Relaxed point defects in SrIn2Se4 (Pnma)

Each is one defect in a periodic cell, named by the atoms that it adds and removes. Nearby atoms may have rearranged, and its site needn't be the most stable one. Unless it was free, the lattice is the bulk crystal's, which may come from another functional.

One Se vacancy (In24Se47Sr12, charge +2), loosely relaxed in r2SCAN+rVV10:
83
Lattice="0 -12.1785 0 -12.2341 0 0 0 0 -14.3954" pbc="T T T"
Se -4.593 -11.164 -13.998
Se -4.584 -7.098 -13.991
Se -4.585 -3.052 -13.992
Se -1.121 -11.167 -13.276
Se -1.112 -7.128 -13.247
Se -1.112 -3.022 -13.244
In -7.106 -11.165 -13.011
In -7.092 -7.088 -13
In -7.093 -3.067 -13
In -11.447 -9.155 -12.85
In -11.453 -5.077 -12.815
In -11.448 -0.999 -12.849
Se -9.69 -11.168 -12.063
Se -9.709 -7.108 -12.081
Se -9.708 -3.049 -12.08
Sr -3.217 -9.125 -12.018
Sr -3.206 -5.075 -11.981
Sr -3.221 -1.026 -12.02
Se -6.472 -9.13 -11.291
Se -6.49 -5.078 -11.269
Se -6.471 -1.025 -11.295
Se -0.34 -5.073 -10.295
Se -0.241 -9.215 -10.231
Se -0.228 -0.935 -10.227
Sr -9.251 -9.063 -9.706
Sr -9.245 -1.088 -9.707
Se -3.759 -11.166 -9.618
Sr -9.332 -5.074 -9.629
Se -3.573 -7.132 -9.544
Se -3.569 -3.017 -9.546
In -5.435 -9.079 -8.778
In -5.3 -5.074 -8.765
In -5.435 -1.071 -8.778
In -1.299 -11.166 -8.727
In -0.978 -7.122 -8.616
In -0.977 -3.023 -8.616
Se -7.242 -7.061 -8.279
Se -7.242 -3.088 -8.278
Se -7.467 -11.165 -8.232
Se -10.687 -7.167 -7.615
Se -10.687 -2.984 -7.612
Se -1.409 -9.242 -6.79
Se -1.479 -5.075 -6.79
Se -1.412 -0.911 -6.785
Se -4.997 -9.155 -6.174
Se -4.999 -0.996 -6.173
Se -4.972 -5.076 -6.127
In -11.174 -5.077 -5.857
In -6.881 -11.165 -5.642
In -11.259 -8.97 -5.575
In -6.88 -7.094 -5.638
In -6.879 -3.056 -5.637
In -11.262 -1.187 -5.573
Se -8.645 -9.129 -4.864
Se -8.644 -1.02 -4.865
Sr -2.939 -11.164 -4.775
Sr -2.915 -7.105 -4.808
Se -8.632 -5.076 -4.839
Sr -2.91 -3.045 -4.806
Se -11.77 -11.166 -4.132
Se -11.913 -7.005 -4.032
Se -11.909 -3.15 -4.025
Se -5.749 -11.161 -3.143
Se -5.738 -7.111 -3.148
Se -5.737 -3.036 -3.149
Sr -9.013 -11.164 -2.389
Se -2.512 -9.137 -2.356
Sr -9.051 -7.098 -2.388
Sr -9.047 -3.052 -2.386
Se -2.511 -1.007 -2.355
Se -2.536 -5.071 -2.329
In -0.797 -11.164 -1.529
In -0.827 -7.105 -1.486
In -0.825 -3.041 -1.483
In -5.134 -9.13 -1.424
In -5.132 -5.076 -1.431
In -5.134 -1.018 -1.425
Se -11.145 -9.142 -1.103
Se -11.144 -1.006 -1.102
Se -11.154 -5.074 -1.045
Se -7.647 -9.126 -0.426
Se -7.643 -5.077 -0.44
Se -7.645 -1.025 -0.425

One Se vacancy (In24Se47Sr12, charge -2), loosely relaxed in r2SCAN+rVV10:
83
Lattice="0 -12.1785 0 -12.2341 0 0 0 0 -14.3954" pbc="T T T"
Se -4.46 -11.166 -14.013
Se -4.644 -7.149 -13.953
Se -4.627 -2.994 -13.957
Se -1.088 -11.155 -13.337
Se -1.08 -7.052 -13.29
Se -1.048 -3.058 -13.284
In -6.86 -11.167 -13.037
In -7.169 -7.086 -12.941
In -7.147 -3.072 -12.946
In -10.831 -9.631 -12.793
In -11.455 -5.081 -12.832
In -10.841 -0.605 -12.817
Sr -3.019 -9.118 -12.056
Sr -3.129 -5.066 -12.054
Se -9.655 -6.97 -11.96
Se -9.633 -3.204 -11.97
Sr -3.016 -1.021 -12.048
Se -6.655 -9.191 -11.258
Se -6.328 -5.081 -11.293
Se -6.64 -0.969 -11.263
Se -0.374 -9.136 -10.297
Se -0.392 -5.073 -10.267
Se -0.376 -1.016 -10.285
Se -3.634 -11.164 -9.601
Sr -9.425 -9.084 -9.619
Se -3.628 -7.131 -9.571
Sr -9.303 -5.08 -9.56
Se -3.624 -3.015 -9.573
Sr -9.434 -1.073 -9.633
In -5.354 -9.157 -8.792
In -5.329 -5.073 -8.785
In -5.353 -0.997 -8.787
In -1.002 -11.164 -8.647
In -1.03 -7.147 -8.621
In -1.033 -3.003 -8.609
Se -7.288 -11.165 -8.295
Se -7.254 -7.13 -8.299
Se -7.259 -3.023 -8.301
Se -10.726 -11.162 -7.622
Se -10.743 -7.106 -7.591
Se -10.743 -3.046 -7.588
Se -1.599 -5.073 -6.771
Se -1.591 -9.145 -6.733
Se -1.59 -1.002 -6.727
Se -5.039 -9.141 -6.134
Se -5.046 -5.077 -6.136
Se -5.038 -1.005 -6.127
In -11.312 -9.124 -5.775
In -11.325 -5.076 -5.776
In -11.305 -1.021 -5.772
In -6.939 -11.164 -5.659
In -6.94 -7.109 -5.656
In -6.941 -3.04 -5.662
Se -8.671 -9.129 -4.862
Se -8.675 -5.074 -4.868
Se -8.666 -1.019 -4.858
Sr -2.951 -11.159 -4.766
Sr -2.944 -7.103 -4.784
Sr -2.943 -3.044 -4.778
Se -11.894 -11.158 -4.1
Se -11.908 -7.086 -4.066
Se -11.907 -3.065 -4.072
Se -5.784 -11.162 -3.127
Se -5.795 -7.096 -3.127
Se -5.798 -3.052 -3.134
Sr -9.1 -11.161 -2.438
Se -2.544 -9.112 -2.366
Sr -9.074 -7.115 -2.41
Sr -9.073 -3.036 -2.41
Se -2.542 -1.021 -2.366
Se -2.547 -5.072 -2.342
In -0.768 -11.154 -1.528
In -0.774 -7.11 -1.488
In -0.775 -3.034 -1.489
In -5.138 -1.034 -1.454
In -5.144 -9.116 -1.443
In -5.114 -5.075 -1.393
Se -11.125 -9.125 -1.152
Se -11.126 -1.022 -1.186
Se -11.095 -5.072 -1.101
Se -7.629 -5.076 -0.452
Se -7.674 -9.194 -0.395
Se -7.665 -0.96 -0.394

One Se vacancy (In24Se47Sr12, charge -1, atomic moments summing to 0.7 μB), relaxed in r2SCAN+rVV10:
83
Lattice="0 -12.1785 0 -12.2341 0 0 0 0 -14.3954" pbc="T T T"
Se -4.461 -11.16 -14.017
Se -4.631 -3.002 -13.956
Se -4.644 -7.144 -13.947
Se -1.131 -11.166 -13.344
Se -1.096 -7.063 -13.285
Se -1.069 -3.048 -13.279
In -6.857 -11.163 -13.035
In -7.163 -7.095 -12.956
In -7.15 -3.051 -12.964
In -10.914 -9.671 -12.782
In -11.479 -5.087 -12.848
In -11.042 -0.644 -12.808
Sr -3.154 -5.068 -12.054
Sr -3.047 -9.114 -12.037
Se -9.694 -7.057 -12.02
Se -9.685 -3.108 -12.023
Sr -3.061 -1.026 -12.032
Se -6.646 -9.186 -11.258
Se -6.415 -5.071 -11.282
Se -6.637 -0.969 -11.264
Se -0.337 -9.144 -10.331
Se -0.381 -5.073 -10.284
Se -0.339 -1.005 -10.315
Se -3.616 -11.162 -9.599
Sr -9.389 -9.082 -9.574
Se -3.612 -7.126 -9.576
Sr -9.305 -5.077 -9.611
Se -3.606 -3.02 -9.576
Sr -9.392 -1.064 -9.575
In -5.342 -9.149 -8.787
In -5.321 -5.075 -8.784
In -5.341 -0.998 -8.785
In -0.987 -11.153 -8.655
In -1.003 -7.133 -8.628
In -1.005 -3.022 -8.614
Se -7.271 -11.164 -8.289
Se -7.244 -7.116 -8.299
Se -7.244 -3.031 -8.299
Se -10.718 -11.162 -7.618
Se -10.726 -7.091 -7.594
Se -10.724 -3.057 -7.593
Se -1.566 -9.136 -6.762
Se -1.573 -5.075 -6.769
Se -1.564 -1.004 -6.767
Se -5.028 -9.138 -6.134
Se -5.034 -5.075 -6.135
Se -5.027 -1.01 -6.132
In -11.292 -9.119 -5.776
In -11.291 -1.022 -5.776
In -6.928 -11.164 -5.654
In -6.933 -7.107 -5.655
In -11.306 -5.076 -5.748
In -6.932 -3.041 -5.656
Se -8.665 -9.129 -4.856
Se -8.667 -5.074 -4.851
Se -8.663 -1.017 -4.856
Sr -2.94 -11.161 -4.789
Sr -2.938 -7.101 -4.788
Sr -2.935 -3.043 -4.789
Se -11.894 -11.159 -4.093
Se -11.896 -3.044 -4.054
Se -11.899 -7.104 -4.049
Se -5.765 -11.159 -3.132
Se -5.79 -7.095 -3.128
Se -5.789 -3.051 -3.129
Sr -9.09 -11.16 -2.434
Se -2.539 -9.117 -2.367
Sr -9.069 -7.118 -2.395
Sr -9.062 -3.035 -2.399
Se -2.538 -1.021 -2.366
Se -2.551 -5.069 -2.343
In -0.78 -11.156 -1.549
In -0.795 -7.107 -1.482
In -0.797 -3.044 -1.486
In -5.136 -1.028 -1.452
In -5.14 -9.115 -1.446
In -5.124 -5.077 -1.397
Se -11.125 -9.141 -1.089
Se -11.11 -5.073 -1.103
Se -11.123 -1.013 -1.125
Se -7.665 -9.197 -0.398
Se -7.64 -5.073 -0.438
Se -7.662 -0.951 -0.398

One Sr vacancy (In24Se48Sr11, charge -2), relaxed in r2SCAN+rVV10:
83
Lattice="0 -12.1785 0 -12.2341 0 0 0 0 -14.3954" pbc="T T T"
Se -4.589 -11.164 -13.96
Se -4.583 -7.097 -13.955
Se -4.583 -3.052 -13.955
Se -1.128 -11.167 -13.376
Se -1.122 -7.085 -13.289
Se -1.124 -3.066 -13.289
In -7.1 -11.165 -12.988
In -7.106 -7.099 -12.984
In -7.107 -3.051 -12.985
In -11.47 -9.154 -12.844
In -11.46 -5.077 -12.822
In -11.471 -1.002 -12.846
Se -9.7 -11.17 -12.051
Sr -3.186 -9.138 -11.995
Se -9.714 -7.109 -12.044
Sr -3.206 -5.075 -11.974
Se -9.714 -3.049 -12.044
Sr -3.187 -1.014 -11.996
Se -6.486 -9.137 -11.267
Se -6.5 -5.077 -11.279
Se -6.488 -1.018 -11.267
Se -0.356 -9.152 -10.343
Se -0.387 -5.075 -10.282
Se -0.357 -1 -10.342
Se -3.603 -11.167 -9.576
Sr -9.316 -9.136 -9.599
Se -3.6 -7.108 -9.559
Sr -9.333 -5.077 -9.611
Se -3.599 -3.043 -9.558
Sr -9.317 -1.018 -9.599
In -5.349 -9.134 -8.746
In -5.326 -5.077 -8.745
In -5.353 -1.021 -8.745
In -1.017 -11.164 -8.588
In -0.98 -7.137 -8.565
In -0.98 -3.011 -8.562
Se -7.247 -11.165 -8.259
Se -7.25 -7.079 -8.324
Se -7.251 -3.074 -8.325
Se -10.708 -11.166 -7.647
Se -10.68 -7.096 -7.619
Se -10.678 -3.056 -7.62
Se -1.529 -9.137 -6.806
Se -1.529 -1.011 -6.804
Se -1.524 -5.077 -6.74
Se -5.002 -9.123 -6.129
Se -4.995 -5.079 -6.111
Se -5.001 -1.032 -6.127
In -11.274 -9.149 -5.784
In -11.234 -5.076 -5.765
In -11.272 -1.007 -5.783
In -6.876 -7.155 -5.68
In -6.877 -2.997 -5.682
In -6.791 -11.166 -5.607
Se -8.634 -9.126 -4.87
Se -8.614 -5.074 -4.858
Se -8.635 -1.023 -4.868
Sr -2.915 -7.212 -4.795
Sr -2.915 -2.94 -4.797
Se -11.866 -7.11 -4.066
Se -11.864 -3.041 -4.062
Se -11.711 -11.166 -4.044
Se -5.876 -11.163 -3.054
Se -5.744 -7.101 -3.118
Se -5.742 -3.046 -3.122
Sr -9.012 -11.163 -2.385
Sr -9.043 -7.11 -2.425
Se -2.529 -5.07 -2.378
Sr -9.042 -3.04 -2.424
Se -2.513 -9.115 -2.339
Se -2.513 -1.026 -2.344
In -0.836 -11.162 -1.68
In -0.826 -7.12 -1.537
In -0.827 -3.02 -1.537
In -5.094 -9.137 -1.444
In -5.111 -5.076 -1.422
In -5.093 -1.014 -1.444
Se -11.114 -9.121 -1.073
Se -11.139 -5.076 -1.079
Se -11.113 -1.025 -1.075
Se -7.625 -9.108 -0.409
Se -7.643 -5.076 -0.443
Se -7.624 -1.042 -0.411

One Sr vacancy (In24Se48Sr11, charge -1, atomic moments summing to 0.7 μB), relaxed in r2SCAN+rVV10:
83
Lattice="0 -12.1785 0 -12.2341 0 0 0 0 -14.3954" pbc="T T T"
Se -4.588 -11.165 -13.959
Se -4.585 -7.098 -13.956
Se -4.59 -3.048 -13.952
Se -1.127 -11.163 -13.371
Se -1.119 -7.088 -13.281
Se -1.124 -3.067 -13.285
In -7.104 -11.169 -12.989
In -7.109 -7.095 -12.987
In -7.118 -3.056 -12.986
In -11.473 -9.155 -12.851
In -11.474 -1.002 -12.853
In -11.46 -5.077 -12.835
Se -9.706 -11.171 -12.053
Sr -3.189 -9.137 -11.996
Se -9.718 -7.111 -12.049
Sr -3.206 -5.075 -11.974
Se -9.719 -3.05 -12.047
Sr -3.186 -1.016 -11.994
Se -6.487 -9.136 -11.273
Se -6.499 -5.078 -11.272
Se -6.489 -1.021 -11.267
Se -0.361 -9.147 -10.336
Se -0.381 -5.073 -10.284
Se -0.354 -1.007 -10.343
Se -3.621 -11.168 -9.577
Sr -9.321 -9.14 -9.613
Se -3.618 -7.108 -9.558
Sr -9.339 -5.078 -9.618
Se -3.606 -3.045 -9.556
Sr -9.325 -1.02 -9.609
In -5.361 -9.136 -8.757
In -5.332 -5.073 -8.744
In -5.36 -1.025 -8.749
In -1.03 -11.17 -8.611
In -1.002 -7.123 -8.581
In -0.992 -3.014 -8.572
Se -7.265 -11.169 -8.251
Se -7.265 -7.088 -8.312
Se -7.261 -3.07 -8.316
Se -10.716 -11.153 -7.635
Se -10.692 -7.121 -7.611
Se -10.684 -3.046 -7.618
Se -1.544 -9.138 -6.819
Se -1.526 -1.005 -6.813
Se -1.519 -5.077 -6.741
Se -4.966 -9.139 -6.138
Se -4.986 -5.075 -6.112
Se -4.984 -1.028 -6.13
In -11.259 -9.15 -5.761
In -11.229 -5.076 -5.761
In -11.261 -1.009 -5.775
In -6.86 -7.14 -5.672
In -6.87 -3.006 -5.675
In -6.787 -11.177 -5.602
Se -8.604 -9.127 -4.867
Se -8.612 -5.076 -4.861
Se -8.623 -1.026 -4.865
Sr -2.913 -7.195 -4.778
Sr -2.906 -2.94 -4.786
Se -11.871 -7.11 -4.069
Se -11.861 -3.039 -4.065
Se -11.723 -11.167 -4.047
Se -5.752 -7.104 -3.115
Se -5.739 -3.042 -3.121
Se -5.879 -11.16 -3.044
Sr -9.02 -11.164 -2.387
Sr -9.042 -7.109 -2.424
Se -2.526 -5.067 -2.37
Sr -9.041 -3.042 -2.424
Se -2.503 -9.114 -2.345
Se -2.501 -1.02 -2.347
In -0.834 -11.157 -1.668
In -0.825 -7.118 -1.529
In -0.823 -3.018 -1.532
In -5.069 -9.133 -1.435
In -5.105 -5.072 -1.42
In -5.075 -1.015 -1.437
Se -11.112 -9.12 -1.082
Se -11.143 -5.076 -1.088
Se -11.111 -1.023 -1.081
Se -7.613 -9.116 -0.416
Se -7.639 -5.075 -0.445
Se -7.618 -1.038 -0.414

One In vacancy (In23Se48Sr12, charge -3), relaxed in r2SCAN+rVV10:
83
Lattice="0 -12.1785 0 -12.2341 0 0 0 0 -14.3954" pbc="T T T"
Se -4.575 -7.121 -13.974
Se -4.577 -3.025 -13.977
Se -4.571 -11.162 -13.912
Se -1.119 -11.164 -13.336
Se -1.123 -7.109 -13.313
Se -1.124 -3.042 -13.312
In -7.095 -11.162 -12.967
In -7.082 -7.114 -12.994
In -7.084 -3.036 -12.992
In -11.448 -9.139 -12.844
In -11.447 -5.078 -12.825
In -11.447 -1.015 -12.846
Se -9.709 -11.168 -12.042
Sr -3.207 -9.138 -11.962
Se -9.706 -7.119 -12.039
Sr -3.223 -5.075 -11.986
Se -9.706 -3.04 -12.037
Sr -3.206 -1.012 -11.963
Se -6.473 -9.122 -11.278
Se -6.485 -5.078 -11.276
Se -6.472 -1.029 -11.28
Se -0.361 -9.14 -10.332
Se -0.382 -5.074 -10.335
Se -0.361 -1.011 -10.336
Sr -9.237 -9.171 -9.575
Se -3.61 -7.116 -9.562
Sr -9.313 -5.076 -9.606
Se -3.61 -3.039 -9.564
Sr -9.237 -0.981 -9.577
Se -3.557 -11.163 -9.526
In -5.41 -9.231 -8.661
In -5.327 -5.078 -8.71
In -5.408 -0.925 -8.666
In -0.946 -11.165 -8.583
In -1.024 -7.12 -8.61
In -1.024 -3.025 -8.61
Se -7.249 -7.082 -8.307
Se -7.249 -3.069 -8.306
Se -7.232 -11.168 -8.226
Se -10.723 -7.095 -7.658
Se -10.721 -3.055 -7.661
Se -10.673 -11.164 -7.631
Se -1.528 -5.075 -6.791
Se -1.458 -9.147 -6.744
Se -1.46 -1.004 -6.744
Se -4.927 -8.991 -6.11
Se -5.058 -5.074 -6.073
Se -4.926 -1.157 -6.112
In -11.213 -5.076 -5.791
In -11.158 -9.109 -5.744
In -11.159 -1.044 -5.747
In -6.911 -7.215 -5.649
In -6.912 -2.927 -5.648
Sr -3.095 -11.163 -4.859
Se -8.635 -5.073 -4.864
Se -8.675 -9.074 -4.811
Sr -2.93 -7.089 -4.814
Sr -2.931 -3.059 -4.813
Se -8.68 -1.072 -4.808
Se -11.88 -11.165 -4.082
Se -11.95 -7.068 -4.077
Se -11.952 -3.08 -4.078
Se -5.747 -11.159 -3.155
Se -5.748 -7.099 -3.096
Se -5.749 -3.045 -3.095
Sr -8.938 -11.161 -2.566
Sr -9.06 -7.105 -2.453
Sr -9.058 -3.044 -2.453
Se -2.522 -9.139 -2.364
Se -2.522 -1.003 -2.364
Se -2.535 -5.069 -2.331
In -0.777 -11.164 -1.598
In -0.797 -7.115 -1.564
In -0.795 -3.027 -1.562
In -5.153 -9.21 -1.472
In -5.155 -0.933 -1.471
In -5.131 -5.075 -1.41
Se -11.108 -9.136 -1.09
Se -11.125 -5.075 -1.072
Se -11.105 -1.011 -1.092
Se -7.657 -9.142 -0.427
Se -7.652 -5.074 -0.423
Se -7.658 -1.007 -0.425

One In vacancy (In23Se48Sr12, charge -2, atomic moments summing to 0.6 μB), relaxed in r2SCAN+rVV10:
83
Lattice="0 -12.1785 0 -12.2341 0 0 0 0 -14.3954" pbc="T T T"
Se -4.59 -7.131 -13.957
Se -4.594 -3.013 -13.957
Se -4.572 -11.161 -13.908
Se -1.116 -11.165 -13.332
Se -1.127 -7.113 -13.308
Se -1.127 -3.036 -13.308
In -7.099 -11.164 -12.985
In -7.101 -7.111 -12.991
In -7.104 -3.037 -12.988
In -11.45 -9.14 -12.857
In -11.45 -1.011 -12.854
In -11.463 -5.077 -12.828
Se -9.71 -11.168 -12.042
Sr -3.198 -9.141 -11.968
Se -9.713 -7.11 -12.044
Sr -3.219 -5.073 -12.016
Se -9.711 -3.047 -12.042
Sr -3.198 -1.009 -11.967
Se -6.49 -5.078 -11.273
Se -6.478 -1.004 -11.251
Se -6.485 -9.147 -11.246
Se -0.36 -9.141 -10.329
Se -0.382 -5.075 -10.332
Se -0.355 -1.012 -10.328
Sr -9.317 -9.132 -9.599
Se -3.583 -7.082 -9.573
Sr -9.313 -5.075 -9.602
Se -3.583 -3.068 -9.572
Sr -9.313 -1.018 -9.599
Se -3.557 -11.164 -9.511
In -5.289 -9.105 -8.675
In -5.354 -5.074 -8.718
In -5.293 -1.036 -8.674
In -0.917 -11.165 -8.579
In -0.997 -7.116 -8.598
In -1 -3.034 -8.598
Se -7.173 -11.159 -8.486
Se -7.249 -7.1 -8.305
Se -7.249 -3.046 -8.305
Se -10.612 -11.166 -7.604
Se -10.712 -7.088 -7.638
Se -10.713 -3.063 -7.64
Se -1.45 -9.155 -6.752
Se -1.534 -5.076 -6.785
Se -1.453 -0.996 -6.754
Se -4.97 -9.039 -6.11
Se -5.067 -5.075 -6.087
Se -4.97 -1.117 -6.107
In -11.226 -5.076 -5.775
In -11.156 -9.104 -5.723
In -11.155 -1.051 -5.726
In -6.924 -7.207 -5.641
In -6.927 -2.948 -5.641
Se -8.641 -5.075 -4.866
Sr -3.076 -11.164 -4.841
Se -8.669 -9.082 -4.812
Sr -2.949 -7.097 -4.811
Sr -2.942 -3.051 -4.808
Se -8.667 -1.064 -4.818
Se -11.884 -11.167 -4.08
Se -11.962 -7.07 -4.073
Se -11.961 -3.078 -4.074
Se -5.753 -11.16 -3.147
Se -5.752 -7.101 -3.093
Se -5.749 -3.047 -3.091
Sr -8.943 -11.164 -2.557
Sr -9.062 -7.106 -2.452
Sr -9.058 -3.042 -2.456
Se -2.527 -9.135 -2.356
Se -2.527 -1.006 -2.353
Se -2.548 -5.071 -2.315
In -0.781 -11.164 -1.595
In -0.798 -7.111 -1.556
In -0.798 -3.032 -1.556
In -5.15 -9.21 -1.468
In -5.156 -0.936 -1.468
In -5.138 -5.076 -1.403
Se -11.112 -9.136 -1.096
Se -11.129 -5.073 -1.067
Se -11.113 -1.013 -1.094
Se -7.655 -9.14 -0.413
Se -7.654 -5.075 -0.416
Se -7.659 -1.011 -0.413

One interstitial Se atom (In24Se49Sr12, charge -2), loosely relaxed in r2SCAN+rVV10:
85
Lattice="0 -12.1785 0 -12.2341 0 0 0 0 -14.3954" pbc="T T T"
Se -4.57 -11.203 -14.031
Se -4.645 -7.106 -13.962
Se -4.575 -3.002 -14.034
Se -1.208 -11.161 -13.328
Se -1.195 -7.107 -13.319
Se -1.212 -3.051 -13.329
In -6.977 -11.166 -12.996
In -7.182 -7.108 -13.006
In -6.973 -3.041 -12.969
In -11.553 -9.088 -12.802
In -11.55 -5.121 -12.801
In -11.569 -1.024 -12.75
Se -8.523 -1.007 -12.75
Sr -3.25 -9.15 -11.982
Se -9.741 -7.104 -12.039
Sr -3.25 -5.063 -11.983
Sr -3.204 -1.02 -11.915
Se -10.083 -11.004 -11.799
Se -10.077 -3.217 -11.799
Se -6.545 -9.146 -11.292
Se -6.515 -5.064 -11.291
Se -6.091 -1.015 -10.922
Se -0.457 -9.041 -10.273
Se -0.455 -5.168 -10.272
Se -0.471 -1.014 -10.26
Sr -9.133 -1.02 -9.655
Sr -9.338 -9.107 -9.559
Se -3.662 -7.106 -9.572
Sr -9.34 -5.108 -9.559
Se -3.504 -11.07 -9.474
Se -3.499 -3.145 -9.474
In -5.345 -9.138 -8.755
In -5.342 -5.077 -8.755
In -0.952 -11.117 -8.615
In -1.082 -7.105 -8.56
In -0.946 -3.093 -8.618
In -5.088 -1.021 -8.62
Se -7.246 -7.108 -8.287
Se -7.226 -11.084 -8.229
Se -7.223 -3.127 -8.228
Se -10.697 -11.165 -7.624
Se -10.733 -7.106 -7.611
Se -10.694 -3.046 -7.625
Se -1.508 -1.02 -6.757
Se -1.505 -9.113 -6.707
Se -1.509 -5.098 -6.711
Se -4.951 -9.081 -6.14
Se -4.958 -5.131 -6.139
Se -4.983 -1.016 -6.054
In -11.216 -9.125 -5.781
In -11.22 -5.089 -5.781
In -11.235 -1.018 -5.802
In -6.842 -7.111 -5.661
In -6.904 -11.113 -5.638
In -6.905 -3.103 -5.638
Se -8.636 -1.016 -4.936
Sr -2.857 -11.143 -4.837
Se -8.629 -9.096 -4.832
Sr -2.914 -7.105 -4.756
Se -8.63 -5.119 -4.837
Sr -2.861 -3.069 -4.833
Se -11.871 -11.158 -4.079
Se -11.824 -7.105 -4.051
Se -11.866 -3.056 -4.079
Se -5.557 -11.03 -3.288
Se -5.569 -3.173 -3.284
Se -5.757 -7.103 -3.106
Sr -9.1 -11.141 -2.494
Sr -9.085 -3.07 -2.493
Sr -9.034 -7.104 -2.373
Se -2.469 -1.013 -2.427
Se -2.51 -9.122 -2.339
Se -2.515 -5.084 -2.337
In -5.039 -1.01 -1.676
In -0.786 -7.105 -1.565
In -0.763 -11.158 -1.542
In -0.764 -3.055 -1.544
In -5.147 -9.136 -1.415
In -5.154 -5.07 -1.412
Se -7.498 -1.007 -1.207
Se -11.138 -9.118 -1.052
Se -11.141 -5.093 -1.054
Se -11.148 -1.02 -1.032
Se -7.67 -9.185 -0.44
Se -7.673 -5.029 -0.429

One interstitial Sr atom (In24Se48Sr13, charge +2), loosely relaxed in r2SCAN+rVV10:
85
Lattice="0 -12.1785 0 -12.2341 0 0 0 0 -14.3954" pbc="T T T"
Se -4.61 -11.161 -14.018
Se -4.613 -7.104 -14.019
Se -4.609 -3.048 -14.018
Se -1.163 -11.165 -13.369
Se -1.171 -7.105 -13.353
Se -1.164 -3.047 -13.366
In -7.101 -11.155 -13.023
In -7.128 -7.105 -13.019
In -7.1 -3.062 -13.027
In -11.558 -1.017 -13.025
In -11.508 -9.088 -12.905
In -11.507 -5.125 -12.906
Se -9.766 -11.127 -12.25
Se -9.765 -3.09 -12.253
Sr -3.216 -9.139 -12.068
Se -9.741 -7.108 -12.107
Sr -3.215 -5.072 -12.069
Sr -3.247 -1.017 -12.081
Se -6.506 -9.129 -11.322
Se -6.506 -5.086 -11.321
Se -6.595 -1.022 -11.244
Se -0.356 -9.163 -10.376
Se -0.353 -5.049 -10.375
Se -0.476 -1.015 -10.432
Sr -9.63 -1.019 -10.142
Sr -9.338 -9.136 -9.7
Sr -9.337 -5.079 -9.701
Se -3.609 -11.156 -9.618
Se -3.526 -7.107 -9.649
Se -3.609 -3.061 -9.619
In -5.261 -1.017 -8.865
In -5.262 -9.049 -8.849
In -5.262 -5.166 -8.847
In -1.02 -11.183 -8.68
In -0.92 -7.105 -8.694
In -1.02 -3.026 -8.682
Se -7.171 -10.944 -8.327
Se -7.199 -7.108 -8.333
Se -7.172 -3.269 -8.329
Se -10.721 -11.248 -7.679
Se -10.645 -7.105 -7.696
Se -10.721 -2.967 -7.68
Sr -8.486 -1.018 -7.171
Se -1.48 -9.143 -6.867
Se -1.48 -5.069 -6.871
Se -1.633 -1.016 -6.832
Se -4.858 -9.04 -6.2
Se -4.856 -5.174 -6.197
Se -5.219 -1.017 -6.194
In -11.223 -9.114 -5.874
In -11.224 -5.097 -5.873
In -6.897 -7.106 -5.697
In -6.71 -10.845 -5.589
In -6.708 -3.369 -5.592
In -11.483 -1.017 -5.573
Se -8.643 -9.117 -4.872
Se -8.641 -5.093 -4.87
Sr -2.928 -11.148 -4.831
Sr -2.802 -7.106 -4.808
Sr -2.93 -3.062 -4.831
Se -8.79 -1.017 -4.453
Se -11.948 -11.064 -4.103
Se -11.821 -7.105 -4.146
Se -11.954 -3.145 -4.101
Se -5.739 -7.102 -3.209
Se -5.735 -11.146 -3.14
Se -5.745 -3.061 -3.14
Se -2.551 -9.118 -2.386
Sr -9.044 -7.107 -2.414
Se -2.554 -5.087 -2.384
Se -2.56 -1.014 -2.413
Sr -9.096 -11.112 -2.325
Sr -9.095 -3.099 -2.324
In -0.85 -11.144 -1.594
In -0.809 -7.104 -1.603
In -0.854 -3.066 -1.591
In -5.148 -9.096 -1.462
In -5.152 -5.111 -1.463
In -5.127 -1.016 -1.424
Se -11.19 -1.016 -1.211
Se -11.173 -9.102 -1.132
Se -11.176 -5.111 -1.133
Se -7.646 -9.115 -0.46
Se -7.651 -5.099 -0.462
Se -7.639 -1.016 -0.44
